Relaxed point defects in Ag2Ga2Te3Se (C2)

Each is one defect in a periodic cell, named by the atoms that it adds and removes. Nearby atoms may have rearranged, and its site needn't be the most stable one. Unless it was free, the lattice is the bulk crystal's, which may come from another functional.

One interstitial Ga atom (Ag12Ga13Se6Te18, charge +2, atomic moments summing to 0.7 μB), loosely relaxed in r2SCAN+rVV10:
49
Lattice="-3.7974 9.4369 -5.5122 3.7974 9.4369 5.5122 5.6026 0 -11.0584" pbc="T T T"
Te 2.984 7.817 -12.516
Te 3.047 14.078 -12.51
Ag 0.898 9.461 -11.792
Te 5.575 4.483 -11.032
Te 5.609 17.091 -11.047
Ag 3.662 6.342 -10.311
Ag 3.693 12.583 -10.298
Te 1.587 10.955 -9.592
Te 1.564 4.704 -9.532
Ga 6.098 9.243 -9.01
Ga 6.199 3.026 -8.948
Ga 6.137 15.617 -8.925
Se 4.248 1.71 -8.266
Se 4.18 7.951 -8.284
Se 4.186 14.276 -8.329
Ga 2.249 9.295 -7.697
Ga 2.266 15.567 -7.588
Ga 2.337 3.101 -7.548
Te 6.849 10.939 -7.115
Te 0.221 7.799 -6.988
Te 0.22 14.079 -6.974
Ag 4.754 12.7 -6.35
Ag 4.764 6.297 -6.34
Ag -1.872 9.477 -6.32
Te 2.698 10.742 -5.489
Te 2.763 17.083 -5.519
Te 2.822 4.53 -5.447
Ag 0.822 6.309 -4.767
Ag 7.411 9.38 -4.81
Ag 0.821 12.686 -4.694
Ga 5.42 11.006 -4.41
Te -1.203 10.922 -4.077
Te 5.297 7.725 -4.045
Ga 3.349 2.993 -3.377
Ga 3.262 15.637 -3.404
Ga 3.199 9.203 -3.347
Se 1.385 1.688 -2.784
Se 1.313 7.881 -2.705
Se 1.385 14.285 -2.706
Ga -0.491 3.081 -2.121
Ga -0.58 9.301 -2.116
Ga -0.564 15.622 -2.108
Te 4.023 10.961 -1.525
Ag 1.931 12.587 -0.765
Ag 1.931 6.269 -0.708
Te 0.007 10.762 -0.02
Ag 4.626 9.504 0.726
Te 2.541 14.088 1.448
Te 2.579 7.806 1.46

Se in place of one Ag atom (Ag11Ga12Se7Te18, charge +1), loosely relaxed in r2SCAN+rVV10:
48
Lattice="-3.7974 9.4369 -5.5122 3.7974 9.4369 5.5122 5.6026 0 -11.0584" pbc="T T T"
Te 2.935 7.799 -12.647
Te 3.068 14.088 -12.544
Se 0.31 9.891 -11.446
Te 5.578 10.686 -11.078
Ag 3.642 6.348 -10.454
Ag 3.675 12.533 -10.361
Te 1.621 4.649 -9.598
Te 1.515 10.996 -9.439
Ga 6.271 3.048 -8.995
Ga 6.229 15.503 -8.98
Ga 6.136 9.306 -8.912
Se 4.211 7.902 -8.367
Se 4.232 14.191 -8.354
Se 4.274 1.757 -8.312
Ga 2.368 15.599 -7.708
Ga 2.265 3.023 -7.648
Ga 2.31 9.142 -7.573
Te 0.19 7.776 -6.957
Te 6.854 10.914 -6.968
Te 0.285 14.154 -6.953
Ag 4.78 6.327 -6.339
Ag -1.91 9.459 -6.256
Ag 4.766 12.609 -6.318
Te 2.852 10.733 -5.568
Te 2.833 4.5 -5.547
Te 2.666 16.99 -5.416
Ag 0.913 12.563 -4.798
Ag 0.841 6.264 -4.742
Ag 7.548 9.463 -4.726
Te 5.431 7.794 -4.099
Te -1.153 10.912 -4.054
Ga 3.244 3.142 -3.356
Ga 3.364 9.261 -3.434
Ga 3.39 15.508 -3.326
Se 1.428 7.933 -2.791
Se 1.405 14.223 -2.788
Se 1.416 1.692 -2.732
Ga -0.536 2.998 -2.11
Ga -0.55 9.197 -2.138
Ga -0.498 15.597 -2.12
Te 4.028 10.932 -1.533
Ag 1.935 6.339 -0.767
Ag 1.877 12.508 -0.835
Te 0.013 4.494 -0.019
Te 0.023 17.011 0.003
Ag 4.543 9.554 0.784
Te 2.597 13.962 1.397
Te 2.551 7.79 1.482

Se in place of one Ga atom (Ag12Ga11Se7Te18, charge +1), relaxed in r2SCAN+rVV10:
48
Lattice="-3.7974 9.4369 -5.5122 3.7974 9.4369 5.5122 5.6026 0 -11.0584" pbc="T T T"
Te 3.035 7.808 -12.529
Te 3.11 14.142 -12.452
Ag 0.913 9.393 -11.739
Te 5.591 10.769 -11.041
Ag 3.618 6.328 -10.278
Ag 3.667 12.608 -10.247
Te 1.58 10.933 -9.572
Se 6.079 2.909 -8.951
Ga 6.134 9.304 -8.928
Ga 6.148 15.605 -8.942
Se 4.196 7.974 -8.294
Se 4.214 14.277 -8.292
Se 3.965 1.487 -8.225
Ga 2.156 2.987 -7.618
Ga 2.264 9.305 -7.642
Ga 2.269 15.587 -7.641
Te 0.244 7.782 -6.998
Te 6.83 10.941 -7
Te 0.25 14.056 -7.01
Ag 4.732 6.287 -6.345
Ag -1.828 9.448 -6.283
Ag 4.738 12.606 -6.329
Te 2.802 4.456 -5.547
Te 2.836 10.746 -5.521
Te 2.75 17.045 -5.516
Ag 0.874 6.287 -4.779
Ag 7.389 9.385 -4.802
Ag 1.022 12.673 -4.769
Te 5.327 7.73 -4.079
Te -1.029 10.944 -4.113
Te 5.363 14.054 -4.069
Ga 3.335 2.996 -3.432
Ga 3.333 9.278 -3.405
Ga 3.36 15.599 -3.424
Se 1.384 7.953 -2.793
Se 1.405 1.676 -2.75
Se 1.441 14.269 -2.735
Ga -0.54 2.998 -2.14
Ga -0.514 9.3 -2.093
Ga -0.466 15.638 -2.132
Te 3.949 10.904 -1.455
Ag 2.013 6.339 -0.829
Ag 1.899 12.611 -0.743
Te 0.004 4.579 -0.079
Te 0.008 17.08 0.004
Ag 4.636 9.465 0.785
Te 2.552 7.788 1.457
Te 2.575 14.093 1.47

Te in place of one Ag atom (Ag11Ga12Se6Te19, charge +3), loosely relaxed in r2SCAN+rVV10:
48
Lattice="-3.7974 9.4369 -5.5122 3.7974 9.4369 5.5122 5.6026 0 -11.0584" pbc="T T T"
Te 3.094 7.642 -12.558
Te 3.064 14.116 -12.508
Te 0.826 9.247 -11.94
Te 5.587 17.103 -11.075
Te 5.607 10.805 -11.014
Ag 3.583 12.545 -10.319
Ag 3.68 6.282 -10.188
Te 1.512 10.915 -9.523
Ga 5.995 15.48 -9.099
Ga 6.26 3.181 -9.013
Ga 6.2 9.301 -8.949
Se 4.261 1.885 -8.456
Se 4.257 7.963 -8.299
Se 4.129 14.18 -8.306
Ga 2.201 15.539 -7.743
Ga 2.26 3.058 -7.622
Ga 2.319 9.201 -7.569
Te 6.833 10.914 -6.99
Te 0.252 13.96 -7.012
Te 0.216 7.799 -6.949
Ag 4.802 6.352 -6.29
Ag -1.872 9.472 -6.316
Ag 4.752 12.566 -6.318
Te 2.811 4.56 -5.55
Te 2.79 10.791 -5.536
Te 2.671 16.828 -5.401
Ag 0.859 6.344 -4.717
Ag 7.467 9.475 -4.728
Ag 0.862 12.599 -4.692
Te -1.25 10.947 -4.089
Te 5.384 14.047 -4.091
Te -1.232 4.686 -4.014
Te 5.365 7.836 -4.05
Ga 3.169 3.045 -3.481
Ga 3.326 9.355 -3.401
Ga 3.4 15.446 -3.209
Se 1.338 1.671 -2.77
Se 1.378 8.023 -2.762
Se 1.388 14.217 -2.703
Ga -0.578 3.018 -2.094
Ga -0.484 9.445 -2.109
Ga -0.525 15.619 -2.118
Te 4.085 10.936 -1.444
Ag 2.033 6.319 -0.88
Ag 1.987 12.587 -0.723
Te 0.046 4.584 -0.072
Ag 4.675 9.423 0.772
Te 2.59 7.75 1.415

Te in place of one Ag atom (Ag11Ga12Se6Te19, charge +1), loosely relaxed in r2SCAN+rVV10:
48
Lattice="-3.7974 9.4369 -5.5122 3.7974 9.4369 5.5122 5.6026 0 -11.0584" pbc="T T T"
Te 2.976 7.78 -12.685
Te 3.053 14.099 -12.555
Te 0.274 9.861 -11.456
Te 5.566 10.649 -11.078
Ag 3.655 6.372 -10.46
Ag 3.708 12.541 -10.401
Te 1.618 4.687 -9.6
Te 1.574 11.067 -9.332
Ga 6.278 3.072 -9.016
Ga 6.246 15.478 -8.997
Ga 6.128 9.3 -8.899
Se 4.248 1.794 -8.427
Se 4.209 7.896 -8.359
Se 4.255 14.168 -8.359
Ga 2.259 3.042 -7.669
Ga 2.368 15.544 -7.726
Ga 2.317 9.144 -7.556
Te 0.191 7.776 -6.961
Te 6.831 10.936 -6.975
Te 0.247 14.169 -6.958
Ag 4.771 6.339 -6.32
Ag 4.741 12.621 -6.284
Ag -1.899 9.448 -6.22
Te 2.856 4.473 -5.545
Te 2.863 10.71 -5.542
Te 2.517 16.873 -5.399
Ag 0.89 6.266 -4.763
Ag 7.557 9.42 -4.802
Ag 0.934 12.574 -4.831
Te 5.448 7.789 -4.081
Te -1.14 10.932 -4.054
Ga 3.378 9.251 -3.414
Ga 3.23 3.136 -3.327
Ga 3.363 15.487 -3.305
Se 1.446 7.919 -2.793
Se 1.394 14.177 -2.762
Se 1.415 1.68 -2.695
Ga -0.528 9.194 -2.166
Ga -0.537 2.997 -2.1
Ga -0.498 15.582 -2.137
Te 3.996 10.977 -1.557
Ag 1.825 12.505 -0.78
Ag 1.933 6.383 -0.723
Te 0.021 4.518 -0.033
Te 0.04 16.982 -0.009
Ag 4.538 9.652 0.764
Te 2.638 13.963 1.397
Te 2.574 7.832 1.508

Te in place of one Ag atom (Ag11Ga12Se6Te19, charge +2, atomic moments summing to 0.7 μB), loosely relaxed in r2SCAN+rVV10:
48
Lattice="-3.7974 9.4369 -5.5122 3.7974 9.4369 5.5122 5.6026 0 -11.0584" pbc="T T T"
Te 0.786 9.107 -12.664
Te 3.14 7.573 -12.552
Te 3.091 14.088 -12.427
Te 5.58 10.839 -10.987
Ag 3.445 12.454 -10.198
Ag 3.631 6.298 -10.077
Te 1.399 10.753 -9.626
Ga 6.104 15.425 -9.067
Ga 6.267 3.253 -8.993
Ga 6.2 9.328 -8.919
Se 4.146 2.089 -8.662
Se 4.225 8.045 -8.259
Se 4.154 14.196 -8.311
Ga 2.211 15.52 -7.66
Ga 2.217 3.143 -7.575
Ga 2.263 9.345 -7.596
Te 0.286 7.774 -6.874
Te 6.901 10.824 -6.872
Te 0.221 14.015 -6.949
Ag 4.767 6.306 -6.379
Ag 4.833 12.561 -6.364
Ag -1.779 9.488 -6.335
Te 2.813 4.558 -5.462
Te 2.813 10.852 -5.526
Te 2.757 17.003 -5.497
Ag 0.838 12.584 -4.669
Ag 0.781 6.242 -4.625
Ag 7.503 9.265 -4.548
Te 5.275 7.727 -4.064
Te 5.302 14.078 -4.08
Te -1.291 10.952 -4.045
Ga 3.341 2.998 -3.408
Ga 3.333 9.381 -3.427
Ga 3.392 15.6 -3.27
Se 1.362 8.067 -2.798
Se 1.405 14.301 -2.757
Se 1.39 1.715 -2.73
Ga -0.51 9.435 -2.062
Ga -0.527 15.622 -2.082
Ga -0.543 2.995 -2.009
Te 4.123 10.895 -1.433
Ag 2.027 6.407 -0.911
Ag 1.97 12.526 -0.887
Te 0.051 4.671 -0.058
Te 0.097 17.081 0.005
Ag 4.652 9.44 0.863
Te 2.576 7.751 1.447
Te 2.548 13.921 1.45

Te in place of one Ga atom (Ag12Ga11Se6Te19, charge +1), relaxed in r2SCAN+rVV10:
48
Lattice="-3.7974 9.4369 -5.5122 3.7974 9.4369 5.5122 5.6026 0 -11.0584" pbc="T T T"
Te 3.023 7.826 -12.541
Te 3.149 14.212 -12.387
Ag 0.904 9.381 -11.7
Te 5.538 10.737 -11.041
Ag 3.595 6.339 -10.289
Ag 3.665 12.617 -10.212
Te 1.587 10.935 -9.562
Te 6.049 2.866 -8.93
Ga 6.133 9.299 -8.933
Ga 6.152 15.618 -8.946
Se 4.202 7.961 -8.302
Se 4.226 14.295 -8.279
Se 3.787 1.381 -8.179
Ga 2.067 2.955 -7.587
Ga 2.281 9.299 -7.64
Ga 2.273 15.594 -7.643
Te 0.259 7.783 -7.002
Te 6.835 10.954 -7.023
Te 0.277 14.037 -7.012
Ag 4.701 6.295 -6.341
Ag -1.79 9.477 -6.289
Ag 4.761 12.63 -6.323
Te 2.808 4.433 -5.554
Te 2.894 10.728 -5.528
Te 2.733 17.04 -5.505
Ag 0.894 6.271 -4.799
Ag 7.374 9.375 -4.85
Ag 1.127 12.702 -4.786
Te 5.314 7.725 -4.072
Te -0.884 10.914 -4.129
Te 5.364 14.047 -4.046
Ga 3.338 2.991 -3.432
Ga 3.329 9.272 -3.39
Ga 3.367 15.602 -3.422
Se 1.406 1.676 -2.755
Se 1.402 7.913 -2.796
Se 1.441 14.287 -2.733
Ga -0.544 3.005 -2.189
Ga -0.488 9.262 -2.105
Ga -0.434 15.686 -2.12
Te 3.838 10.914 -1.43
Ag 2.076 6.336 -0.825
Ag 1.789 12.623 -0.732
Te -0.002 4.628 -0.16
Te 0.043 17.124 0.013
Ag 4.634 9.481 0.773
Te 2.565 14.104 1.432
Te 2.558 7.795 1.457

Ag in place of one Se atom (Ag13Ga12Se5Te18, charge +1), relaxed in r2SCAN+rVV10:
48
Lattice="-3.7974 9.4369 -5.5122 3.7974 9.4369 5.5122 5.6026 0 -11.0584" pbc="T T T"
Te 3.051 7.814 -12.599
Ag 1.015 9.189 -11.515
Te 5.623 4.466 -11.012
Te 5.564 10.788 -11.046
Ag 3.688 6.346 -10.332
Ag 3.65 12.686 -10.333
Te 1.585 10.998 -9.586
Te 1.631 4.666 -9.533
Ga 6.142 15.567 -8.974
Ga 6.052 2.918 -8.912
Ga 6.131 9.328 -8.928
Ag 4.199 1.292 -8.309
Se 4.205 7.983 -8.296
Se 4.204 14.264 -8.296
Ga 2.355 2.919 -7.676
Ga 2.278 9.327 -7.664
Ga 2.266 15.566 -7.614
Te 6.777 4.666 -7.058
Te 0.263 7.799 -6.991
Te 6.822 11 -7.006
Ag 4.72 6.348 -6.258
Ag -1.76 9.508 -6.282
Ag 4.757 12.688 -6.257
Te 2.786 4.466 -5.578
Te 2.845 10.786 -5.545
Te 2.696 17.028 -5.471
Ag 7.389 9.173 -5.094
Ag 0.879 6.327 -4.752
Ag 0.926 12.607 -4.799
Te -1.198 10.985 -4.06
Te -1.19 4.642 -4.035
Te 5.356 7.813 -3.989
Ga 3.305 3.034 -3.449
Ga 3.308 9.361 -3.39
Ga 3.35 15.568 -3.369
Se 1.404 1.673 -2.767
Se 1.402 7.981 -2.767
Se 1.403 14.225 -2.769
Ga -0.544 15.566 -2.163
Ga -0.497 3.033 -2.082
Ga -0.504 9.359 -2.142
Te 3.995 4.644 -1.495
Te 4.003 10.986 -1.47
Ag 1.926 6.33 -0.779
Ag 1.88 12.611 -0.736
Te 0.116 17.026 -0.062
Ag 4.571 9.505 0.75
Te 2.545 7.799 1.459

Ag in place of one Se atom (Ag13Ga12Se5Te18, charge -1), relaxed in r2SCAN+rVV10:
48
Lattice="-3.7974 9.4369 -5.5122 3.7974 9.4369 5.5122 5.6026 0 -11.0584" pbc="T T T"
Ga 2.177 11.506 -13.41
Te 3.142 7.712 -12.482
Ag 1.201 9.612 -11.938
Te 5.515 10.786 -11.07
Ag 3.83 6.08 -10.33
Ag 3.618 12.758 -10.305
Ag 4.028 2.457 -9.676
Te 1.573 11.001 -9.556
Te 1.49 4.8 -9.474
Ga 6.076 9.343 -8.941
Ga 6.141 15.615 -8.928
Se 4.176 7.951 -8.335
Se 4.194 14.304 -8.25
Ga 2.336 2.713 -7.863
Ga 2.281 9.329 -7.656
Ga 2.254 15.645 -7.61
Te 6.743 4.648 -7.089
Te 0.204 7.897 -6.986
Te 6.848 11.049 -7.032
Ag 4.628 6.253 -6.306
Ag -1.792 9.647 -6.202
Ag 4.778 12.72 -6.175
Te 2.717 4.347 -5.671
Te 2.845 17.297 -5.649
Te 2.864 10.774 -5.537
Ag 7.351 9.212 -5.043
Ag 0.873 6.283 -4.848
Ag 0.921 12.594 -4.79
Te 5.295 7.76 -4.07
Te -1.181 11.01 -3.916
Ga 3.304 3.084 -3.467
Ga 3.3 15.809 -3.499
Ga 3.291 9.313 -3.389
Se 1.396 14.385 -2.866
Se 1.407 1.695 -2.8
Se 1.429 7.871 -2.782
Ga -0.459 9.26 -2.176
Ga -0.449 3.128 -2.122
Ga -0.591 15.567 -2.098
Te 3.992 4.683 -1.476
Te 3.875 10.994 -1.513
Ag 1.783 12.689 -0.844
Ag 1.871 6.336 -0.678
Te 0.11 17.076 -0.022
Te 0.182 4.213 0.142
Ag 4.572 9.515 0.697
Te 2.548 14.093 1.416
Te 2.536 7.843 1.517

Ag in place of one Se atom (Ag13Ga12Se5Te18, charge -2, atomic moments summing to 0.6 μB), loosely relaxed in r2SCAN+rVV10:
48
Lattice="-3.7974 9.4369 -5.5122 3.7974 9.4369 5.5122 5.6026 0 -11.0584" pbc="T T T"
Ag 1.021 10.061 -13.291
Te 2.822 8.035 -12.621
Te 5.413 10.732 -11.07
Te 5.589 4.518 -10.962
Ag 3.585 6.517 -10.416
Ag 3.446 12.648 -10.309
Te 1.457 10.832 -9.644
Te 1.72 4.725 -9.449
Ag 3.325 2.475 -9.173
Ga 6.167 9.339 -8.96
Ga 6.079 15.642 -8.935
Ga 5.985 2.738 -8.831
Se 4.257 7.964 -8.274
Se 4.164 14.258 -8.308
Ga 2.322 9.358 -7.661
Ga 2.279 15.623 -7.537
Te 6.843 4.68 -7.109
Te 0.311 7.784 -6.992
Te 6.878 10.943 -6.969
Te 0.251 14.095 -6.913
Ga 2.699 1.588 -6.66
Ag 4.673 6.2 -6.262
Ag -1.739 9.502 -6.309
Ag 4.896 12.783 -6.216
Te 2.755 4.256 -5.626
Te 3.005 10.749 -5.524
Te 3.007 17.107 -5.506
Ag 0.925 6.179 -4.836
Ag 1.119 12.603 -4.758
Ag 7.41 9.35 -4.726
Te -1.084 11.055 -4.135
Te 5.277 7.723 -4.006
Ga 3.382 3.094 -3.396
Ga 3.382 15.561 -3.415
Ga 3.25 9.274 -3.326
Se 1.412 1.73 -2.77
Se 1.311 7.883 -2.813
Se 1.432 14.281 -2.718
Ga -0.571 9.335 -2.248
Ga -0.525 15.639 -2.13
Ga -0.489 3.082 -2.025
Te 3.768 11.059 -1.528
Ag 1.919 6.331 -0.735
Ag 1.655 12.66 -0.619
Te 0.055 17.121 -0.021
Ag 4.781 9.542 0.6
Te 2.67 7.879 1.431
Te 2.535 14.121 1.538

Ag in place of one Te atom (Ag13Ga12Se6Te17, charge +1), relaxed in r2SCAN+rVV10:
48
Lattice="-3.7974 9.4369 -5.5122 3.7974 9.4369 5.5122 5.6026 0 -11.0584" pbc="T T T"
Te 3.053 7.778 -12.51
Ag 2.934 14.033 -12.269
Ag 0.907 9.42 -11.927
Ag 3.631 6.237 -10.296
Ag 3.717 12.427 -10.009
Te 1.536 10.854 -9.634
Ga 6.165 9.336 -8.955
Ga 6.221 15.636 -8.984
Ga 6.194 3.146 -8.797
Se 4.236 7.946 -8.353
Se 4.228 14.324 -8.37
Se 4.234 1.725 -8.309
Ga 2.258 2.992 -7.693
Ga 2.283 9.261 -7.659
Ga 2.264 15.596 -7.645
Te 0.225 7.776 -6.98
Te 6.861 10.934 -6.987
Te 0.241 14.073 -7.003
Ag 4.758 12.625 -6.397
Ag 4.621 6.444 -6.271
Ag -1.839 9.521 -6.342
Te 2.924 4.452 -5.592
Te 2.817 10.782 -5.584
Te 2.798 17.049 -5.525
Ag 0.942 6.251 -4.786
Ag 0.82 12.53 -4.771
Ag 7.557 9.446 -4.746
Te -1.178 4.627 -4.051
Te 5.429 7.822 -4.066
Te 5.3 14.065 -4.087
Te -1.301 10.936 -4.019
Ga 3.336 9.328 -3.459
Ga 3.368 3.006 -3.42
Ga 3.275 15.581 -3.386
Se 1.399 1.687 -2.834
Se 1.412 7.982 -2.812
Se 1.29 14.249 -2.805
Ga -0.504 3.022 -2.078
Ga -0.529 9.304 -2.121
Ga -0.714 15.469 -2.049
Te 4.04 10.911 -1.482
Ag 2.005 12.669 -0.851
Ag 1.943 6.339 -0.817
Te 0.038 17.052 -0.057
Te 0.047 4.499 0.04
Te 0.054 10.817 -0.04
Ag 4.605 9.383 0.745
Te 2.528 7.722 1.507

Ag in place of one Te atom (Ag13Ga12Se6Te17, charge -1), relaxed in r2SCAN+rVV10:
48
Lattice="-3.7974 9.4369 -5.5122 3.7974 9.4369 5.5122 5.6026 0 -11.0584" pbc="T T T"
Ag 4.206 12.893 -12.935
Te 3.098 7.767 -12.478
Ag 0.971 9.493 -12.013
Ag 3.835 6.2 -10.325
Ag 3.731 12.545 -10.127
Te 1.555 10.925 -9.663
Te 1.654 4.633 -9.58
Ga 6.199 15.663 -8.955
Ga 6.212 9.307 -8.915
Se 4.171 1.823 -8.345
Ga 5.532 4.034 -8.261
Se 4.249 7.971 -8.308
Se 4.248 14.307 -8.319
Ga 2.317 9.331 -7.683
Ga 2.257 15.582 -7.694
Ga 2.171 2.903 -7.629
Te 0.268 7.834 -7.05
Te 6.876 10.931 -6.967
Te 0.271 14.043 -6.951
Ag 4.826 5.948 -6.606
Ag -1.797 9.555 -6.301
Ag 4.776 12.607 -6.325
Te 2.766 10.824 -5.565
Te 2.829 17.121 -5.631
Te 2.744 4.446 -5.537
Ag 0.772 6.274 -4.807
Ag 7.435 9.417 -4.674
Ag 0.715 12.521 -4.59
Te 5.358 7.618 -4.263
Te -1.46 10.984 -3.874
Ga 3.373 9.232 -3.564
Ga 3.438 15.641 -3.522
Ga 3.338 3.018 -3.403
Se 1.383 1.682 -2.817
Se 1.449 7.912 -2.84
Se 1.518 14.387 -2.836
Ga -0.487 9.265 -2.217
Ga -0.51 3.067 -2.057
Ga -0.654 15.282 -1.789
Te 3.972 10.781 -1.516
Ag 1.932 12.615 -0.953
Ag 2.01 6.419 -0.754
Te 0.228 4.439 0.031
Te 0.032 10.747 -0.049
Te 0.072 17.132 0.024
Ag 4.554 9.317 0.801
Te 2.517 14.01 1.425
Te 2.536 7.633 1.676

Ag in place of one Te atom (Ag13Ga12Se6Te17, charge -3), relaxed in r2SCAN+rVV10:
48
Lattice="-3.7974 9.4369 -5.5122 3.7974 9.4369 5.5122 5.6026 0 -11.0584" pbc="T T T"
Te 3.212 7.641 -12.599
Te 2.843 13.982 -12.291
Ag 1.033 9.085 -11.649
Te 5.586 10.77 -11.072
Te 5.512 17.152 -11.124
Ag 4.846 4.377 -10.848
Ag 3.722 12.6 -10.092
Ag 3.503 6.847 -10.021
Te 2.293 4.407 -9.837
Te 1.616 10.886 -9.59
Ga 6.123 15.577 -9.097
Ga 6.028 3.187 -9.029
Ga 6.256 9.381 -8.93
Se 4.193 14.356 -8.197
Se 4.386 1.459 -8.054
Se 4.265 8.212 -8.017
Ga 2.49 2.875 -7.702
Ga 2.219 15.716 -7.569
Ga 2.208 9.453 -7.469
Te 0.31 7.772 -7.123
Te 7.153 11.062 -7.129
Ag 4.869 12.452 -6.454
Ag -1.771 9.467 -6.407
Ag 4.578 6.252 -6.192
Te 2.589 4.448 -5.56
Te 2.79 10.963 -5.396
Te 2.761 16.913 -5.351
Ag 0.712 6.555 -4.701
Ag 7.439 9.648 -4.747
Ag 0.653 12.649 -4.723
Te 5.39 7.846 -4.085
Te -1.353 10.892 -4.032
Ga 3.323 2.93 -3.536
Ga 3.351 9.329 -3.388
Ga 3.496 14.938 -3.328
Se 1.343 1.703 -2.878
Se 1.044 14.318 -2.753
Se 1.518 7.921 -2.61
Ga -0.449 9.312 -2.183
Ga -0.163 3.601 -2.109
Ga -0.86 15.528 -2.033
Te 3.979 4.598 -1.588
Te 4.095 10.955 -1.482
Ag 1.865 12.55 -1.031
Ag 1.452 5.502 -0.845
Ag 4.436 9.22 0.764
Te 2.5 14.093 1.192
Te 2.26 7.477 1.312

Ag in place of one Ga atom (Ag13Ga11Se6Te18, charge -2), loosely relaxed in r2SCAN+rVV10:
48
Lattice="-3.7974 9.4369 -5.5122 3.7974 9.4369 5.5122 5.6026 0 -11.0584" pbc="T T T"
Te 3.009 7.849 -12.552
Te 3.077 14.126 -12.428
Ag 0.857 9.454 -11.771
Te 5.516 10.7 -11.082
Ag 3.647 6.295 -10.377
Ag 3.687 12.65 -10.228
Te 1.6 10.939 -9.564
Ga 6.15 9.296 -8.972
Ga 6.138 15.668 -8.964
Ag 6.077 2.984 -8.892
Se 4.025 1.543 -8.252
Se 4.211 7.938 -8.333
Se 4.245 14.303 -8.245
Ga 2.306 9.286 -7.651
Ga 2.205 2.874 -7.613
Ga 2.268 15.578 -7.62
Te 6.892 10.936 -7.064
Te 0.269 7.775 -7.006
Te 0.273 14.033 -6.96
Ag 4.77 6.318 -6.324
Ag -1.733 9.529 -6.303
Ag 4.85 12.623 -6.292
Te 2.818 4.438 -5.559
Te 2.923 10.733 -5.546
Te 2.769 17.032 -5.489
Ag 0.873 6.255 -4.776
Ag 7.39 9.433 -4.794
Ag 0.958 12.524 -4.737
Te -1.137 10.923 -4.05
Te 5.328 7.744 -4.037
Te 5.387 14.056 -4.003
Ga 3.349 3.017 -3.419
Ga 3.328 9.284 -3.386
Ga 3.339 15.551 -3.396
Se 1.396 1.714 -2.788
Se 1.439 7.893 -2.776
Se 1.362 14.296 -2.779
Ga -0.5 9.272 -2.23
Ga -0.519 3.128 -2.137
Ga -0.579 15.623 -2.013
Te 3.874 10.937 -1.437
Ag 1.96 6.267 -0.777
Ag 1.75 12.606 -0.797
Te 0.001 4.513 -0.061
Te 0.06 17.175 0.001
Ag 4.629 9.461 0.77
Te 2.508 14.096 1.384
Te 2.57 7.759 1.479

Ag in place of one Ga atom (Ag13Ga11Se6Te18, charge -1, atomic moments summing to 0.7 μB), loosely relaxed in r2SCAN+rVV10:
48
Lattice="-3.7974 9.4369 -5.5122 3.7974 9.4369 5.5122 5.6026 0 -11.0584" pbc="T T T"
Te 3.015 7.847 -12.553
Te 3.089 14.093 -12.442
Ag 0.871 9.454 -11.767
Te 5.532 10.722 -11.074
Ag 3.649 6.312 -10.365
Ag 3.694 12.647 -10.221
Te 1.602 10.939 -9.562
Te 1.598 4.628 -9.527
Ga 6.147 9.298 -8.967
Ga 6.138 15.656 -8.965
Ag 6.088 2.995 -8.937
Se 4.064 1.529 -8.268
Se 4.215 7.931 -8.314
Se 4.23 14.305 -8.239
Ga 2.241 2.89 -7.63
Ga 2.292 9.281 -7.65
Ga 2.259 15.592 -7.609
Te 0.26 7.769 -6.985
Te 6.864 10.931 -7.044
Te 0.249 14.038 -6.958
Ag 4.777 6.284 -6.326
Ag -1.753 9.509 -6.297
Ag 4.823 12.618 -6.288
Te 2.819 4.437 -5.557
Te 2.885 10.748 -5.544
Te 2.771 17.047 -5.485
Ag 0.876 6.248 -4.762
Ag 7.378 9.411 -4.789
Ag 0.961 12.551 -4.737
Te -1.123 10.926 -4.069
Te 5.319 7.731 -4.05
Ga 3.343 3.007 -3.416
Ga 3.339 9.302 -3.39
Ga 3.336 15.561 -3.395
Se 1.388 1.706 -2.772
Se 1.439 7.918 -2.785
Se 1.364 14.292 -2.769
Ga -0.501 9.286 -2.203
Ga -0.54 3.104 -2.138
Ga -0.582 15.627 -2.028
Te 3.915 10.941 -1.442
Ag 1.949 6.28 -0.795
Ag 1.789 12.597 -0.801
Te -0.004 4.523 -0.077
Te 0.047 17.163 0.001
Ag 4.627 9.462 0.774
Te 2.514 14.085 1.39
Te 2.565 7.764 1.467

Ga in place of one Se atom (Ag12Ga13Se5Te18, charge +1), relaxed in r2SCAN+rVV10:
48
Lattice="-3.7974 9.4369 -5.5122 3.7974 9.4369 5.5122 5.6026 0 -11.0584" pbc="T T T"
Te 3.038 7.848 -12.601
Ag 0.95 9.358 -11.743
Te 5.474 10.764 -11.017
Ag 3.663 6.326 -10.356
Ag 3.617 12.755 -10.372
Te 1.555 11.014 -9.654
Te 1.621 4.643 -9.494
Ga 6.234 2.799 -9.048
Ga 6.126 15.599 -8.973
Ga 6.122 9.319 -8.907
Ga 4.184 1.553 -8.317
Se 4.197 7.956 -8.317
Se 4.192 14.277 -8.315
Ga 2.275 9.323 -7.727
Ga 2.26 15.608 -7.665
Ga 2.134 2.798 -7.589
Te 6.765 4.644 -7.149
Te 0.241 7.839 -7.041
Te 6.84 11.014 -6.984
Ag 4.728 6.331 -6.278
Ag -1.819 9.518 -6.28
Ag 4.77 12.743 -6.265
Te 2.777 4.457 -5.598
Te 2.899 10.774 -5.618
Te 2.724 17.064 -5.534
Ag 7.451 9.365 -4.89
Ag 1.076 12.7 -4.865
Ag 0.868 6.33 -4.831
Te -1.214 4.679 -4.052
Te -0.978 10.987 -4.125
Te 5.353 7.861 -4.038
Ga 3.286 3.051 -3.455
Ga 3.254 9.36 -3.428
Ga 3.358 15.595 -3.412
Se 1.391 1.68 -2.791
Se 1.39 7.939 -2.797
Se 1.394 14.286 -2.79
Ga -0.474 9.355 -2.156
Ga -0.571 15.593 -2.174
Ga -0.498 3.058 -2.122
Te 4.002 4.679 -1.528
Te 3.74 10.998 -1.455
Ag 1.921 6.342 -0.762
Ag 1.674 12.706 -0.702
Te 0.017 4.465 0.02
Te 0.062 17.057 -0.047
Ag 4.603 9.53 0.69
Te 2.551 7.84 1.457
